Relaxed crystal structures

Zn4TeSe2S (I-42m), relaxed in r2SCAN+rVV10:
{"group": "I-42m", "cell": {"a": 5.684, "c": 11.342}, "sites": [["Zn", "8i", 0.23, 0.23, 0.3736], ["Te", "2a", 0, 0, 0], ["Se", "4d", 0, 0.5, 0.25], ["S", "2b", 0, 0, 0.5]]}
